Relaxed structures from a DFT study of gaseous MoS; name: molybdenum monosulfide

They can include metastable forms and fragments. An ion may have rearranged or come apart. Learned potentials proposed many of the starting structures.

The neutral form of MoS (1 Mo and 1 S atoms, quintet), relaxed in ωB97X-D3(BJ):
2
pbc="F F F"
Mo 1.038 -0.021 0.178
S -1.038 0.021 -0.178

The cation of MoS (1 Mo and 1 S atoms, charge +1, quartet), relaxed in ωB97X-D3(BJ):
2
pbc="F F F"
Mo 1.004 -0.034 0.157
S -1.004 0.034 -0.157

The anion of MoS (1 Mo and 1 S atoms, charge -1, sextet), relaxed in ωB97X-D3(BJ):
2
pbc="F F F"
Mo 1.083 -0.05 0.177
S -1.083 0.05 -0.177
